Relaxed structures: Pb3Cr on amorphous HfO2

The learned potential PET-MAD made the oxide and the electrode by melting and quenching. DFT then relaxed the atoms toward forces of 0.1 eV/Å.

A periodic stack of oxide and electrode (Cr12Hf42O84Pb35), relaxed in r2SCAN:
173
Lattice="10.5 0 0 0 10.5 0 0 0 26.9491" pbc="T T T"
O 3.65 3.8 0.046
O 6.4 4.819 0.036
O 7.024 0.877 0.085
O 9.724 0.123 0.213
Hf 2.873 1.867 0.272
O 8.62 3.349 0.533
O 1.611 5.82 0.503
Hf 5.923 6.945 0.635
Hf 6.66 2.798 0.707
Hf 5.435 10.293 0.658
O 1.427 8.423 0.988
O 4.3 8.566 0.955
O 4.109 6.162 1.114
O 6.942 8.773 1.116
O 9.722 5.46 1.309
O 4.789 1.746 1.391
O 9.522 8.214 1.47
O 2.192 0.48 1.633
Hf 0.05 3.595 1.637
Hf 0.192 9.978 1.818
O 2.102 3.057 1.972
Hf 3.712 4.442 2.128
O 7.251 6.261 2.066
Hf 0.496 6.83 2.112
O 5.667 3.977 2.289
O 10.396 1.677 2.379
O 7.262 2.122 2.606
O 5.46 10.271 2.714
Hf 7.923 8.198 2.9
O 8.844 10.117 2.924
O 0.848 4.981 3.192
O 2.321 7.493 3.227
Hf 3.988 8.874 3.22
Hf 2.044 1.495 3.462
O 5.59 7.792 3.547
Hf 5.506 1.681 3.561
Hf 7.212 4.654 3.569
Hf 8.84 1.442 3.798
O 3.712 2.782 3.802
O 9.025 3.669 3.758
O 9.542 7.168 3.762
O 0.993 10.119 3.804
O 3.714 5.342 3.877
O 3.629 0.277 4.256
O 0.826 2.341 4.77
O 6.005 3.604 4.795
O 7.011 0.989 4.857
O 7.253 6.106 4.891
O 7.642 8.605 4.9
Hf 0.324 4.231 4.993
Hf 2.626 6.681 5.087
O 3.762 8.37 5.282
O 9.441 0.556 5.534
Hf 4.137 3.982 5.506
Hf 5.79 7.507 5.656
O 0.878 7.596 5.67
Hf 0.516 9.619 5.719
O 2.113 4.744 5.79
Hf 9.01 7.065 5.808
O 4.504 5.979 6.149
O 9.688 5.28 6.211
Hf 7.725 10.118 6.234
Hf 3.904 0.101 6.307
O 4.171 2.049 6.318
O 5.714 9.585 6.33
O 1.993 10.344 6.715
O 9.391 8.88 6.752
O 7.207 7.368 7.194
Pb 9.315 2.828 7.933
Pb 4.556 9.291 9.039
Pb 5.099 2.741 9.064
Pb 1.814 3.087 9.085
Cr 7.253 7.238 9.093
Pb 7.57 0.586 9.186
Pb 3.327 6.022 9.17
Pb 7.428 4.609 9.768
Pb 9.941 7.634 9.834
Cr 5.781 7.17 10.221
Cr 7.069 9.039 10.962
Pb 3.238 1.125 11.062
Pb 9.571 2.531 11.054
Pb 2.315 8.293 11.183
Pb 0.924 5.205 11.426
Pb 4.66 4.838 11.771
Cr 5.026 9.402 11.783
Pb 6.446 1.35 12.028
Pb 9.596 9.932 12.079
Pb 8.154 6.641 12.244
Cr 5.33 7.698 12.688
Cr 0.326 7.516 13.178
Cr 7.078 9.106 13.349
Pb 1.979 0.949 13.817
Pb 6.929 3.963 14.112
Cr 0.807 5.735 14.214
Pb 3.045 7.302 14.212
Pb 10.205 3.161 14.477
Pb 3.11 3.891 14.455
Pb 4.788 10.153 14.601
Cr 8.899 8.282 14.672
Cr 0.379 9.289 14.651
Cr 9.282 5.97 14.791
Pb 8.103 0.668 14.926
Pb 6.45 7.043 15.277
Cr 0.711 7.598 15.742
Pb 5.411 2.082 16.557
Pb 2.296 0.269 16.88
Pb 1.544 5.201 17.027
Pb 4.831 5.04 17.072
Pb 8.153 3.775 17.153
Pb 3.813 8.111 17.207
Pb 9.739 10.009 17.339
Pb 8.861 6.876 17.404
Pb 6.614 9.499 17.473
Pb 0.317 2.534 17.733
Pb 1.158 8.029 18.763
O 2.787 0.875 20.105
O 7.288 4.573 20.114
O 10.352 6.083 20.122
O 7.588 7.936 20.528
Hf 8.369 6.17 20.666
Hf 1.4 2.109 20.763
O 5.57 10.079 20.838
O 1.865 4.031 21.013
O 10.083 1.732 21.255
Hf 4.152 0.705 21.524
O 4.706 2.83 21.497
Hf 6.42 3.98 21.785
Hf 1.002 5.85 21.752
Hf 6.94 9.14 21.941
O 9.019 9.754 22.041
O 7.002 5.843 22.291
O 3.063 5.954 22.276
O 9.531 5.961 22.441
O 2.393 1.873 22.561
O 7.999 3.123 22.591
O 3.11 9.595 22.574
Hf 3.229 3.848 22.668
Hf 8.999 1.16 22.794
O 1.148 7.67 22.799
O 7.014 0.593 22.884
O 5.328 7.949 23.017
O 5.106 4.55 23.429
Hf 3.265 7.695 23.366
O 0.985 4.596 23.459
Hf 10.032 8.702 23.499
O 4.622 0.914 23.63
O 7.958 8.151 23.614
Hf 9.276 4.413 23.706
O 0.334 0.073 23.862
Hf 6.646 6.788 24.116
O 9.835 2.543 24.219
Hf 2.901 0.179 24.328
O 3.073 3.575 24.672
O 7.651 5.025 24.723
Hf 6.3 0.799 24.82
O 8.47 0.378 24.918
O 2.581 6.351 25.078
O 2.99 8.806 25.124
Hf 4.923 4.384 25.439
O 9.866 8.448 25.422
O 10.04 5.12 25.504
Hf 10.329 1.22 25.591
O 6.048 2.718 25.574
Hf 1.54 4.714 25.552
O 5.152 6.514 25.579
O 6.274 9.452 25.647
O 1.769 0.895 25.821
O 4.21 0.636 26.121
O 7.61 7.149 26.239
Hf 8.3 9.217 26.373
O 0.817 2.987 26.728
Hf 8.431 5.327 26.71
Hf 2.808 7.455 26.85

A periodic stack of oxide and electrode (Cr12Hf42O84Pb35), relaxed in r2SCAN:
173
Lattice="10.5 0 0 0 10.5 0 0 0 27.3779" pbc="T T T"
O 5.117 3.71 0.124
Hf 0.633 4.176 0.093
O 0.443 9.143 0.122
O 6.537 5.678 0.436
Hf 0.854 0.585 0.514
O 9.048 7.37 0.514
O 9.11 0.533 0.638
Hf 4.38 5.664 0.632
O 2.833 7.397 0.598
O 7.099 9.206 0.567
Hf 7.488 3.922 0.997
Hf 0.721 7.269 0.957
Hf 3.525 2.745 1.119
O 5.182 1.233 1.21
Hf 7.185 7.387 1.305
O 1.561 3.093 1.679
O 2.18 9.961 1.82
O 9.378 3.285 1.852
O 0.471 5.461 1.865
Hf 3.857 8.913 1.87
O 5.181 7.231 2.052
O 3.881 4.577 2.245
O 0.378 0.828 2.493
O 7.18 2.514 2.548
Hf 8.908 1.227 2.599
O 10.488 8.162 2.683
O 7.007 5.08 2.843
O 3.768 2.176 3.069
O 7.376 0.054 3.193
Hf 5.633 1.315 3.234
O 7.768 7.635 3.218
Hf 0.398 3.844 3.287
O 4.634 10.006 3.317
O 2.825 8.188 3.569
Hf 1.014 9.683 3.598
Hf 3.502 3.908 4.202
O 1.806 5.167 4.242
Hf 6.05 6.513 4.175
Hf 9.594 7.045 4.187
O 9.356 2.507 4.283
O 9.472 5.058 4.261
Hf 7.679 3.874 4.413
O 9.621 10.412 4.474
O 1.682 2.75 4.568
O 5.651 3.054 4.563
O 4.268 5.797 4.7
O 2.265 0.001 4.983
Hf 2.498 6.944 5.038
Hf 7.576 9.454 4.971
O 0.712 7.839 5.084
O 5.85 8.332 5.08
O 5.888 0.515 5.241
Hf 4.175 9.631 5.362
O 6.999 5.424 5.464
O 8.58 7.851 5.625
Hf 9.226 1.357 6.026
Hf 2.221 1.658 6.146
O 7.593 2.65 6.208
O 3.728 3.115 6.17
O 3.407 8.11 6.336
Hf 5.529 2.099 6.443
O 8.058 10.429 6.62
O 3.987 0.649 6.777
O 0.428 1.582 6.96
Pb 8.59 6.246 7.671
Pb 7.232 8.687 9.361
Pb 3.674 3.354 9.457
Pb 4.063 9.681 9.554
Pb 1.372 1.019 9.783
Pb 6.436 1.685 9.785
Pb 0.344 4.537 9.765
Pb 10.283 7.638 10.178
Pb 7.575 5.209 10.393
Pb 2.958 6.383 10.407
Pb 9.172 10.418 11.11
Pb 5.598 7.28 11.835
Pb 2.082 9.2 11.954
Pb 9.267 3.096 12.105
Pb 5.332 3.869 12.102
Pb 5.459 0.112 12.34
Pb 2.529 2.196 12.409
Cr 8.293 7.624 12.409
Cr 9.639 6.121 12.475
Pb 1.722 5.009 13.032
Cr 7.692 5.17 13.381
Cr 10.213 8.671 13.401
Pb 0.15 0.941 14.346
Pb 7.716 9.717 14.395
Cr 9.399 4.921 14.603
Pb 3.735 7.521 14.613
Cr 0.751 6.852 14.724
Cr 6.418 6.998 14.746
Cr 8.915 7.085 14.71
Cr 1.495 8.981 14.726
Pb 3.504 0.5 14.954
Pb 7.343 2.548 14.966
Pb 4.955 4.405 15.575
Cr 10.124 8.874 15.828
Cr 7.397 5.569 15.954
Pb 1.982 4.568 16.41
Cr 7.471 7.808 16.473
Pb 9.75 3.262 16.881
Pb 0.948 0.451 17.405
Pb 2.038 7.858 17.389
Pb 9.76 6.479 17.505
Pb 5.184 8.991 17.462
Pb 4.085 1.587 17.796
Pb 8.348 10.083 17.799
Pb 6.614 3.424 18.18
Pb 6.549 6.466 18.722
Pb 9.035 2.039 19.647
O 1.07 0.063 20.458
O 3.268 5.148 20.569
O 3.896 1.527 20.808
O 0.357 6.708 20.761
Hf 1.419 5.003 21.013
O 8.893 8.573 20.961
Hf 0.44 8.832 21.257
O 1.185 2.988 21.421
Hf 4.939 5.58 21.556
O 4.609 7.578 21.628
Hf 2.174 1.171 21.697
O 7.575 1.268 21.678
O 5.939 3.666 21.699
O 9.426 4.495 21.994
Hf 5.562 1.613 22.054
O 5.87 10.029 22.121
Hf 9.047 6.635 22.243
Hf 8.006 9.811 22.255
O 6.965 5.881 22.392
O 2.13 9.405 22.48
Hf 4.202 9.118 22.708
O 9.971 10.083 22.828
Hf 7.561 3.953 23.048
O 1.669 5.072 22.966
O 0.084 7.685 22.981
O 3.867 0.817 23.218
O 7.615 8.105 23.271
Hf 0.352 3.47 23.43
O 4.386 5.658 23.468
O 1.448 1.754 23.672
O 6.385 2.354 23.831
O 8.948 5.682 24.057
O 9.06 2.802 24.179
Hf 6.262 6.812 24.283
Hf 0.634 9.127 24.34
O 4.868 8.411 24.449
O 6.648 4.749 24.773
Hf 2.738 5.296 24.825
O 3.708 3.36 24.893
O 2.094 7.286 24.877
Hf 2.967 1.378 25.036
O 1.021 4.126 25.198
O 2.443 9.865 25.251
O 9.771 8.092 25.368
Hf 5.605 3.173 25.515
O 10.227 0.123 25.593
O 7.659 0.065 25.743
O 4.91 1.182 25.717
Hf 8.954 1.726 25.887
Hf 9.042 6.218 25.938
O 7.305 7.312 25.9
O 4.381 6.326 25.996
Hf 3.474 8.208 25.979
O 0.466 6.133 26.717
Hf 8.922 9.264 26.77
O 0.074 2.297 26.9
O 7.196 2.374 26.862
O 8.931 4.475 27
Hf 6.043 0.275 27.063
O 2.576 1.482 27.106
O 2.7 4.592 27.188
O 4.541 9.359 27.337

A periodic stack of oxide and electrode (Cr12Hf42O84Pb35), relaxed in r2SCAN:
173
Lattice="10.5 0 0 0 10.5 0 0 0 27.3468" pbc="T T T"
Hf 3.626 9.167 0.08
Hf 8.736 4.559 0.242
Hf 8.701 9.415 0.211
Hf 6.059 6.734 0.483
O 2.305 0.239 0.644
O 10.195 8.05 0.587
O 4.824 0.222 0.962
O 7.514 0.616 1.043
O 2.223 5.441 1.229
O 7.161 8.516 1.167
O 2.165 7.998 1.323
O 5.713 2.779 1.539
O 10.303 5.15 1.533
O 7.649 5.846 1.455
O 4.736 5.502 1.625
O 4.68 8.087 1.595
O 0.506 2.225 1.704
O 3.131 2.968 1.714
O 8.442 3.411 1.939
O 9.72 10.127 1.948
Hf 8.973 1.523 2.413
Hf 6.251 9.921 2.413
Hf 3.096 0.954 2.49
Hf 1.162 3.999 2.54
Hf 3.385 6.805 2.589
Hf 0.419 8.572 2.595
Hf 4.944 3.892 2.917
O 1.773 10.098 3.074
Hf 8.537 5.355 3.273
O 7.314 0.89 3.45
O 9.516 7.168 3.376
O 4.51 10.392 3.499
O 2.959 4.631 3.624
O 6.426 5.016 3.724
O 1.75 7.183 3.753
O 10.113 4.07 3.984
O 6.707 9.072 4.201
O 9.697 1.318 4.296
O 2.321 1.843 4.259
O 4.361 7.303 4.299
O 10.486 9.22 4.55
O 4.944 2.907 4.661
Hf 1.39 0.083 5.066
O 8.028 6.198 5.21
Hf 7.881 0.245 5.31
Hf 5.008 9.228 5.343
Hf 9.429 7.682 5.452
Hf 2.991 3.604 5.635
Hf 5.945 6.017 5.561
Hf 2.449 7.147 5.647
O 2.851 9.213 5.679
Hf 10.026 2.714 5.802
O 5.978 0.416 6.064
O 3.602 5.52 6.065
O 8.002 2.145 6.162
O 1.15 3.806 6.18
O 0.597 7.038 6.273
O 8.541 9.196 6.33
Hf 5.848 2.559 6.406
O 0.513 1.147 6.459
O 5.68 7.758 6.478
O 6.221 4.477 6.707
O 3.997 2.646 7.06
Pb 9.213 5.373 8.713
Pb 4.176 9.4 8.884
Pb 1.649 7.314 9.317
Pb 9.474 2.061 9.404
Pb 1.51 4.068 9.359
Pb 7.342 8.091 9.49
Pb 4.694 6.231 9.796
Pb 2.121 0.759 10.216
Pb 10.004 9.575 10.167
Pb 4.281 2.969 10.287
Pb 6.523 0.662 10.395
Pb 7.214 3.968 10.762
Cr 10.046 3.874 11.599
Pb 9.578 6.697 11.586
Pb 3.388 8.63 11.817
Cr 1.076 2.7 12.147
Pb 2.439 5.411 12.126
Cr 8.939 1.867 12.315
Pb 6.378 6.88 12.435
Pb 7.718 9.815 13.121
Pb 4.338 0.962 13.212
Pb 0.632 0.054 13.253
Cr 6.945 2.179 13.269
Cr 8.313 4.268 13.41
Cr 10.494 4.958 13.533
Cr 10.15 2.748 14.018
Pb 5.377 4.287 14.537
Pb 1.014 7.44 14.687
Pb 2.251 3.227 14.788
Cr 8.687 1.171 15.016
Pb 4.257 7.483 14.969
Cr 6.474 1.359 15.177
Pb 8.195 6.259 15.329
Cr 8.024 3.085 15.499
Cr 10.375 4.552 15.953
Pb 4.292 10.293 16.22
Cr 10.282 2.731 16.505
Pb 0.073 10.173 16.549
Pb 7.287 9.18 16.569
Pb 2.401 5.707 16.953
Pb 5.287 2.846 17.383
Pb 5.551 6.076 17.514
Pb 2.219 1.597 17.676
Pb 10.029 7.264 17.878
Pb 8.117 1.316 17.983
Pb 8.381 4.494 18.091
Pb 0.855 4.071 18.984
O 2.037 0.742 20.188
O 0.714 7.798 20.502
O 3.607 9.389 21.108
Hf 1.553 9.46 21.115
O 5.497 0.615 21.159
O 4.301 3.148 21.21
O 7.37 8.397 21.291
Hf 3.583 1.172 21.355
O 9.196 5.685 21.508
O 0.041 2.921 21.639
O 5.295 6.804 21.589
O 10.286 10.392 21.644
O 7.98 2.05 21.708
O 6.722 4.415 21.703
Hf 4.223 5.076 21.938
Hf 5.412 9.026 21.869
O 2.353 5.624 21.997
Hf 7.285 6.447 22.125
Hf 0.592 6.585 22.11
Hf 6.127 2.399 22.234
Hf 8.84 3.781 22.264
Hf 8.636 9.588 22.464
O 2.19 0.368 22.811
Hf 0.37 1.516 22.934
O 1.527 8.279 22.971
O 9.313 7.839 23.146
O 6.764 10.043 23.193
O 4.42 1.638 23.311
O 4.832 4.634 23.73
O 4.45 8.836 23.673
O 7.891 5.171 23.832
O 9.281 0.471 23.903
O 1.802 2.868 23.903
O 0.082 5.642 23.905
O 6.811 7.412 23.91
O 9.673 2.985 24.02
O 6.947 2.703 24.103
Hf 2.56 9.284 24.364
Hf 3.28 1.764 24.908
Hf 8.764 6.729 24.854
Hf 6.191 9.136 24.964
Hf 0.739 4.155 25.09
Hf 6.256 4.411 25.129
O 1.562 0.513 25.276
Hf 8.511 1.775 25.284
O 4.017 10.38 25.652
O 6.92 0.436 25.833
O 8.176 8.494 25.795
O 4.689 2.763 26.107
O 2.15 5.321 26.066
O 2.227 8.196 26.074
O 7.432 5.803 26.283
O 10.014 5.829 26.325
O 2.155 2.837 26.465
O 10.035 3.116 26.471
O 5.009 5.318 26.542
O 5.249 8.159 26.487
O 7.392 3.133 26.598
O 9.591 0.58 26.673
Hf 0.885 1.384 27.137
Hf 5.999 1.626 27.318
Hf 3.47 4.265 27.303
Hf 1.156 6.721 27.28
